Relaxed structures from a DFT study of interstitial C at the 90° Shockley partial in Si (Fd-3m)

They can include metastable forms and reference structures, such as a clean host or a free molecule. Learned potentials proposed many of the starting structures, and made any amorphous part.

The defect in the dipole's cell (CSi576, charge -1, net moment 1 μB), relaxed in r2SCAN:
577
Lattice="18.8602 -18.9094 0.0129 21.0645 18.9094 -0.0214 0 0 15.3992" pbc="T T T"
Si 19.628 -16.15 0.017
Si 21.817 -15.346 0.019
Si 21.733 -12.989 0.012
Si 17.272 -12.215 0.012
Si 23.918 -12.158 0.012
Si 10.542 -9.874 0.009
Si 17.257 -9.848 0.009
Si 23.903 -9.815 0.008
Si 19.485 -9.056 0.01
Si 19.529 -6.695 0.01
Si 26.144 -6.693 0.003
Si 8.261 -5.879 0.006
Si 15.074 -5.903 0.004
Si 21.759 -5.899 0.007
Si 28.356 -5.933 0.026
Si 34.847 -3.686 0.005
Si 15.177 -3.535 0.004
Si 21.877 -3.542 0.006
Si 3.682 -2.751 0.019
Si 17.454 -2.762 0.004
Si 24.113 -2.742 0
Si 17.749 -0.413 0.012
Si 36.732 -0.432 -0.008
Si 1.083 0.397 0.031
Si 19.99 0.394 -0.005
Si 33.946 2.642 -0.007
Si 20.257 2.744 0.005
Si 26.958 2.733 -0.007
Si 7.334 2.794 0.002
Si 13.741 2.89 0.016
Si 22.502 3.547 0.004
Si 29.256 3.468 0.014
Si 36.163 3.518 -0.006
Si 15.951 3.595 0.006
Si 16.016 5.929 0.006
Si 22.613 5.905 0.001
Si 29.331 5.851 0.009
Si 31.588 6.63 -0.01
Si 18.226 6.701 0.001
Si 24.854 6.69 0.002
Si 18.252 9.046 0.003
Si 24.889 9.056 -0.001
Si 13.853 9.818 0.015
Si 20.457 9.846 -0.003
Si 27.124 9.841 0.003
Si 13.838 12.149 0.04
Si 20.426 12.2 -0.004
Si 27.102 12.215 -0.004
Si 16.043 12.902 0.002
Si 22.633 12.998 -0.006
Si 22.54 15.356 -0.006
Si 18.126 16.116 0.004
Si 28.436 -3.594 0.058
Si 3.347 -0.393 0.081
Si 7.627 0.431 0.073
Si 30.65 -2.908 0.195
Si 13.349 0.608 0.264
Si 31.317 -0.703 0.711
Si 11.134 0.616 1.257
Si 11.725 -3.426 1.805
Si 33.442 -0.675 1.792
Si 10.572 2.866 1.76
Si 16.302 -16.156 1.928
Si 18.504 -15.35 1.94
Si 18.413 -12.993 1.934
Si 25.019 -12.957 1.923
Si 13.887 -12.264 1.931
Si 20.621 -12.199 1.935
Si 13.891 -9.87 1.925
Si 20.598 -9.842 1.932
Si 27.189 -9.819 1.907
Si 16.132 -9.068 1.936
Si 29.409 -9.102 1.927
Si 9.428 -9.04 1.935
Si 22.807 -9.04 1.934
Si 29.416 -6.784 1.934
Si 16.173 -6.691 1.939
Si 22.845 -6.689 1.933
Si 9.437 -6.635 1.926
Si 18.422 -5.911 1.937
Si 25.06 -5.904 1.925
Si 11.691 -5.826 1.866
Si 25.156 -3.55 1.929
Si 4.835 -3.525 1.948
Si 18.532 -3.547 1.94
Si 20.786 -2.753 1.931
Si 14.065 -2.705 1.908
Si 21.03 -0.399 1.933
Si 27.615 -0.417 1.89
Si 23.284 0.404 1.902
Si 37.734 0.397 1.924
Si 16.965 2.745 1.934
Si 4.067 2.764 1.934
Si 23.595 2.753 1.929
Si 32.716 3.369 1.911
Si 19.189 3.54 1.932
Si 25.875 3.524 1.934
Si 6.219 3.61 1.906
Si 12.707 3.726 1.921
Si 32.712 5.787 1.91
Si 19.295 5.895 1.928
Si 25.969 5.894 1.927
Si 12.732 6.033 1.929
Si 14.95 6.727 1.93
Si 21.517 6.698 1.925
Si 28.232 6.653 1.946
Si 8.338 6.768 1.862
Si 28.258 9.047 1.93
Si 14.959 9.053 1.937
Si 21.555 9.058 1.925
Si 17.162 9.824 1.934
Si 23.777 9.854 1.922
Si 17.136 12.16 1.938
Si 23.756 12.218 1.922
Si 19.32 12.977 1.927
Si 25.979 13.019 1.921
Si 19.231 15.327 1.925
Si 21.409 16.143 1.922
Si 21.098 18.503 1.933
Si 31.622 -6.061 2.024
Si 33.814 -2.965 1.964
Si 27.371 -2.777 1.955
Si 7.06 -2.701 1.956
Si 14.532 -0.377 2.009
Si 4.474 0.419 2.004
Si 16.752 0.392 1.96
Si 30.367 2.643 1.957
Si 31.635 -3.753 2.096
Si 6.788 -0.335 2.108
Si 29.843 0.32 2.22
Si 11.235 -0.341 3.466
Si 34.359 0.332 3.719
Si 9.461 3.683 3.696
Si 26.091 -9.067 3.839
Si 12.777 -9.035 3.842
Si 26.102 -6.739 3.849
Si 12.797 -6.634 3.822
Si 24.089 -2.753 3.85
Si 10.665 -2.649 3.754
Si 24.311 -0.399 3.834
Si 36.635 -0.422 3.812
Si 26.537 0.371 3.794
Si 33.986 2.691 3.812
Si 13.681 2.779 3.828
Si 36.205 3.527 3.83
Si 22.618 5.913 3.849
Si 9.445 6.007 3.764
Si 31.603 6.633 3.84
Si 24.86 6.705 3.845
Si 24.903 9.078 3.845
Si 27.143 9.881 3.843
Si 27.144 12.269 3.842
Si 22.624 12.99 3.847
Si 22.528 15.346 3.846
Si 19.633 -16.145 3.869
Si 21.82 -15.342 3.871
Si 15.06 -13.016 3.852
Si 21.727 -12.991 3.862
Si 17.283 -12.216 3.859
Si 23.92 -12.193 3.858
Si 10.546 -9.872 3.854
Si 17.263 -9.851 3.857
Si 23.891 -9.849 3.856
Si 19.489 -9.061 3.858
Si 19.53 -6.701 3.857
Si 28.318 -6.04 3.85
Si 15.061 -5.874 3.863
Si 21.755 -5.903 3.857
Si 8.325 -5.797 3.86
Si 28.348 -3.732 3.854
Si 34.864 -3.658 3.909
Si 15.137 -3.497 3.87
Si 21.863 -3.548 3.854
Si 8.314 -3.382 3.854
Si 3.66 -2.757 3.865
Si 17.432 -2.749 3.868
Si 3.334 -0.398 3.878
Si 17.717 -0.399 3.928
Si 1.102 0.407 3.861
Si 13.435 0.421 3.904
Si 19.98 0.395 3.885
Si 20.26 2.746 3.859
Si 26.979 2.707 3.865
Si 7.286 2.894 3.859
Si 29.32 3.421 3.917
Si 15.9 3.541 3.855
Si 22.504 3.55 3.851
Si 29.348 5.825 3.884
Si 15.994 5.89 3.853
Si 18.209 6.674 3.855
Si 11.64 6.766 3.852
Si 18.244 9.021 3.855
Si 11.642 9.084 3.859
Si 13.869 9.781 3.879
Si 20.447 9.834 3.852
Si 13.868 12.096 3.907
Si 20.421 12.189 3.852
Si 16.046 12.917 3.878
Si 18.139 16.132 3.852
Si 30.493 -2.894 3.986
Si 7.696 0.605 4.127
Si 29.926 -0.631 4.422
Si 9.902 0.607 5.125
Si 27.737 -0.603 5.532
Si 10.438 2.851 5.629
Si 11.717 -3.435 5.74
Si 33.487 -0.435 5.71
Si 37.713 0.395 5.745
Si 8.351 6.749 5.715
Si 16.291 -16.158 5.789
Si 18.498 -15.357 5.796
Si 18.407 -12.998 5.79
Si 25.016 -12.943 5.798
Si 13.938 -12.21 5.778
Si 20.616 -12.207 5.79
Si 20.589 -9.851 5.787
Si 13.916 -9.834 5.767
Si 27.195 -9.827 5.76
Si 16.152 -9.05 5.781
Si 22.798 -9.056 5.781
Si 29.403 -9.068 5.792
Si 9.429 -9.042 5.779
Si 16.188 -6.683 5.778
Si 22.828 -6.709 5.783
Si 29.407 -6.746 5.797
Si 9.437 -6.641 5.781
Si 31.62 -6.025 5.82
Si 18.434 -5.908 5.783
Si 25.04 -5.936 5.775
Si 11.687 -5.832 5.761
Si 25.111 -3.598 5.777
Si 4.818 -3.537 5.782
Si 18.545 -3.549 5.783
Si 27.323 -2.886 5.76
Si 20.796 -2.752 5.783
Si 33.726 -2.809 5.78
Si 7.03 -2.702 5.773
Si 14.028 -2.699 5.82
Si 21.068 -0.402 5.792
Si 4.308 0.411 5.835
Si 23.303 0.408 5.773
Si 16.949 2.742 5.787
Si 30.631 2.681 5.822
Si 4.065 2.775 5.787
Si 23.593 2.758 5.774
Si 19.181 3.531 5.781
Si 25.865 3.538 5.765
Si 32.857 3.503 5.766
Si 6.224 3.631 5.803
Si 12.652 3.579 5.756
Si 12.699 5.924 5.765
Si 19.292 5.888 5.78
Si 25.964 5.905 5.768
Si 32.781 5.878 5.761
Si 14.92 6.667 5.782
Si 21.515 6.691 5.775
Si 28.218 6.685 5.77
Si 14.951 8.998 5.793
Si 21.553 9.051 5.776
Si 28.253 9.068 5.766
Si 17.154 9.794 5.783
Si 23.774 9.848 5.77
Si 17.141 12.133 5.787
Si 23.75 12.211 5.771
Si 19.318 12.981 5.777
Si 25.968 13.012 5.764
Si 19.238 15.339 5.778
Si 21.418 16.149 5.776
Si 21.112 18.512 5.767
Si 31.601 -3.704 5.857
Si 6.52 -0.369 5.891
Si 16.596 0.399 5.857
Si 14.271 -0.338 5.952
Si 31.294 0.371 5.982
Si 9.812 -0.372 7.312
Si 26.765 0.344 7.542
Si 10.414 -2.679 7.597
Si 24.455 -0.399 7.638
Si 27.013 2.709 7.648
Si 9.458 3.677 7.589
Si 9.437 6 7.643
Si 19.622 -16.15 7.729
Si 21.813 -15.348 7.726
Si 15.063 -13.004 7.713
Si 21.729 -12.99 7.717
Si 17.285 -12.206 7.717
Si 23.916 -12.16 7.715
Si 10.549 -9.86 7.706
Si 17.263 -9.84 7.713
Si 23.899 -9.817 7.71
Si 12.787 -9.053 7.694
Si 19.49 -9.053 7.713
Si 26.107 -9.035 7.686
Si 12.821 -6.667 7.674
Si 19.531 -6.692 7.714
Si 26.136 -6.695 7.7
Si 8.262 -5.877 7.705
Si 15.079 -5.898 7.707
Si 21.76 -5.898 7.711
Si 28.35 -5.935 7.719
Si 28.401 -3.592 7.716
Si 34.827 -3.637 7.686
Si 8.19 -3.505 7.698
Si 15.182 -3.532 7.708
Si 21.874 -3.539 7.712
Si 17.46 -2.76 7.711
Si 3.681 -2.748 7.726
Si 24.11 -2.744 7.703
Si 17.761 -0.411 7.723
Si 36.711 -0.413 7.693
Si 20.008 0.39 7.713
Si 34.494 0.358 7.658
Si 20.258 2.742 7.705
Si 33.999 2.699 7.707
Si 7.332 2.794 7.704
Si 13.739 2.889 7.718
Si 22.501 3.544 7.699
Si 29.318 3.47 7.667
Si 36.21 3.539 7.707
Si 15.95 3.593 7.71
Si 16.016 5.926 7.712
Si 22.612 5.904 7.699
Si 29.349 5.861 7.673
Si 31.606 6.649 7.681
Si 11.641 6.742 7.685
Si 18.226 6.698 7.706
Si 24.852 6.691 7.693
Si 18.254 9.041 7.71
Si 11.642 9.066 7.694
Si 24.888 9.058 7.694
Si 13.862 9.791 7.708
Si 20.456 9.849 7.702
Si 27.118 9.857 7.688
Si 13.852 12.114 7.721
Si 20.427 12.204 7.705
Si 27.1 12.226 7.689
Si 16.034 12.932 7.69
Si 22.632 13.002 7.7
Si 22.539 15.361 7.705
Si 18.118 16.133 7.693
Si 30.62 -2.893 7.806
Si 3.335 -0.392 7.798
Si 1.063 0.397 7.762
Si 7.628 0.432 7.776
Si 13.348 0.607 7.966
Si 31.159 -0.622 8.097
Si 11.134 0.616 8.957
Si 33.249 -0.621 9.396
Si 11.727 -3.424 9.506
Si 10.573 2.866 9.46
Si 18.407 -12.996 9.644
Si 25.02 -12.954 9.625
Si 13.887 -12.261 9.635
Si 20.618 -12.2 9.641
Si 13.892 -9.867 9.628
Si 20.599 -9.842 9.636
Si 27.187 -9.814 9.61
Si 16.133 -9.066 9.64
Si 29.401 -9.086 9.632
Si 9.43 -9.035 9.632
Si 22.809 -9.035 9.637
Si 29.404 -6.763 9.64
Si 16.177 -6.688 9.643
Si 22.852 -6.684 9.636
Si 9.439 -6.632 9.625
Si 18.428 -5.907 9.641
Si 25.069 -5.893 9.629
Si 11.692 -5.823 9.567
Si 18.544 -3.543 9.647
Si 25.174 -3.539 9.631
Si 33.762 -2.902 9.622
Si 27.394 -2.763 9.645
Si 14.066 -2.705 9.61
Si 20.803 -2.75 9.642
Si 21.095 -0.4 9.636
Si 27.622 -0.409 9.583
Si 23.385 0.392 9.603
Si 29.815 0.398 9.622
Si 16.967 2.746 9.638
Si 23.612 2.748 9.609
Si 30.354 2.708 9.642
Si 4.067 2.765 9.639
Si 32.71 3.389 9.613
Si 19.192 3.538 9.633
Si 25.888 3.51 9.588
Si 6.219 3.612 9.608
Si 12.707 3.727 9.622
Si 32.709 5.804 9.609
Si 19.298 5.892 9.629
Si 25.976 5.888 9.603
Si 12.732 6.034 9.631
Si 14.949 6.729 9.634
Si 21.519 6.697 9.625
Si 28.225 6.688 9.598
Si 8.337 6.772 9.564
Si 14.957 9.055 9.643
Si 21.557 9.056 9.625
Si 28.253 9.07 9.604
Si 17.157 9.836 9.628
Si 23.779 9.853 9.62
Si 17.123 12.178 9.63
Si 23.757 12.217 9.624
Si 19.309 12.99 9.627
Si 25.98 13.018 9.622
Si 19.207 15.342 9.628
Si 21.391 16.148 9.626
Si 16.286 -16.163 9.659
Si 18.494 -15.355 9.654
Si 31.622 -6.083 9.674
Si 31.63 -3.783 9.704
Si 4.836 -3.527 9.651
Si 7.061 -2.701 9.657
Si 14.534 -0.377 9.711
Si 4.476 0.419 9.71
Si 16.753 0.393 9.664
Si 37.64 0.382 9.677
Si 21.037 18.502 9.656
Si 6.79 -0.336 9.811
Si 11.235 -0.342 11.165
Si 30.81 -0.566 11.427
Si 9.463 3.685 11.396
Si 12.773 -9.035 11.544
Si 26.107 -9.035 11.542
Si 12.797 -6.634 11.523
Si 10.664 -2.649 11.454
Si 34.025 0.26 11.524
Si 33.89 2.649 11.542
Si 13.682 2.779 11.527
Si 26.958 2.751 11.544
Si 22.518 3.543 11.539
Si 36.139 3.485 11.548
Si 29.23 3.553 11.547
Si 22.625 5.907 11.543
Si 29.319 5.911 11.536
Si 9.447 6.009 11.464
Si 31.593 6.638 11.541
Si 24.869 6.695 11.533
Si 18.241 9.028 11.548
Si 24.908 9.07 11.538
Si 20.446 9.836 11.549
Si 27.146 9.874 11.54
Si 20.416 12.192 11.548
Si 27.146 12.263 11.541
Si 22.621 12.989 11.546
Si 22.52 15.345 11.545
Si 19.633 -16.145 11.575
Si 21.821 -15.337 11.573
Si 15.029 -13.048 11.561
Si 21.733 -12.984 11.564
Si 17.26 -12.233 11.565
Si 23.927 -12.179 11.559
Si 10.545 -9.869 11.555
Si 17.256 -9.863 11.56
Si 23.906 -9.83 11.558
Si 19.485 -9.064 11.56
Si 19.537 -6.701 11.56
Si 26.136 -6.696 11.554
Si 15.06 -5.874 11.564
Si 21.767 -5.895 11.561
Si 28.348 -5.949 11.563
Si 8.325 -5.8 11.56
Si 28.418 -3.612 11.568
Si 34.816 -3.624 11.588
Si 15.138 -3.497 11.57
Si 21.897 -3.538 11.563
Si 8.315 -3.385 11.554
Si 30.621 -2.879 11.608
Si 3.655 -2.761 11.565
Si 17.434 -2.748 11.568
Si 24.136 -2.735 11.566
Si 3.325 -0.402 11.575
Si 17.732 -0.399 11.623
Si 24.425 -0.384 11.565
Si 36.454 -0.431 11.556
Si 1.09 0.405 11.558
Si 13.433 0.422 11.602
Si 20.003 0.392 11.574
Si 26.692 0.396 11.575
Si 20.271 2.744 11.554
Si 7.289 2.895 11.558
Si 15.9 3.545 11.556
Si 15.993 5.896 11.557
Si 18.208 6.679 11.551
Si 11.639 6.772 11.551
Si 11.639 9.092 11.558
Si 13.86 9.806 11.576
Si 13.847 12.127 11.601
Si 16.024 12.945 11.559
Si 18.099 16.147 11.553
Si 7.703 0.606 11.825
Si 9.906 0.608 12.825
Si 10.441 2.852 13.328
Si 11.716 -3.436 13.439
Si 30.194 0.392 13.404
Si 37.673 0.378 13.423
Si 30.355 2.731 13.448
Si 8.354 6.754 13.413
Si 16.269 -16.172 13.491
Si 18.482 -15.363 13.494
Si 18.403 -13.002 13.489
Si 25.02 -12.939 13.496
Si 13.884 -12.258 13.48
Si 20.616 -12.202 13.488
Si 13.892 -9.867 13.466
Si 20.599 -9.842 13.486
Si 27.199 -9.821 13.459
Si 16.133 -9.071 13.48
Si 29.403 -9.055 13.489
Si 9.427 -9.046 13.482
Si 22.811 -9.035 13.481
Si 16.18 -6.697 13.477
Si 22.86 -6.68 13.484
Si 29.41 -6.73 13.498
Si 9.436 -6.645 13.482
Si 31.611 -5.985 13.527
Si 18.429 -5.915 13.481
Si 25.08 -5.882 13.481
Si 11.685 -5.833 13.461
Si 18.546 -3.555 13.479
Si 4.82 -3.545 13.479
Si 25.212 -3.528 13.49
Si 20.8 -2.753 13.479
Si 27.449 -2.753 13.508
Si 33.757 -2.824 13.524
Si 7.03 -2.705 13.47
Si 14.025 -2.699 13.518
Si 21.08 -0.403 13.485
Si 27.866 -0.416 13.475
Si 4.317 0.412 13.522
Si 16.595 0.4 13.546
Si 23.319 0.407 13.468
Si 16.954 2.742 13.483
Si 4.072 2.776 13.483
Si 23.591 2.76 13.475
Si 32.698 3.387 13.478
Si 19.187 3.533 13.475
Si 25.855 3.547 13.471
Si 6.229 3.635 13.501
Si 12.655 3.581 13.454
Si 32.716 5.798 13.467
Si 12.701 5.926 13.461
Si 19.295 5.891 13.475
Si 25.961 5.91 13.47
Si 14.916 6.684 13.482
Si 21.521 6.689 13.469
Si 28.216 6.684 13.481
Si 14.941 9.021 13.494
Si 21.556 9.049 13.47
Si 28.25 9.064 13.473
Si 17.149 9.804 13.473
Si 23.779 9.84 13.467
Si 17.127 12.143 13.47
Si 23.751 12.204 13.466
Si 19.309 12.981 13.472
Si 25.972 13.002 13.465
Si 19.218 15.337 13.469
Si 21.403 16.146 13.469
Si 21.088 18.508 13.451
Si 31.614 -3.661 13.584
Si 6.525 -0.371 13.583
Si 14.27 -0.338 13.647
Si 33.201 -0.508 13.651
C 31.608 -0.046 14.446
Si 9.813 -0.373 15.011
Si 10.413 -2.68 15.295
Si 26.655 0.382 15.331
Si 9.459 3.677 15.287
Si 9.438 6.001 15.34
Si 15.047 -13.022 15.405
Si 12.778 -9.062 15.392
Si 26.109 -9.033 15.385
Si 12.817 -6.674 15.371
Si 8.189 -3.506 15.397
Si 24.389 -0.392 15.383
Si 34.521 0.324 15.373
Si 11.644 6.741 15.38
Si 11.645 9.064 15.385
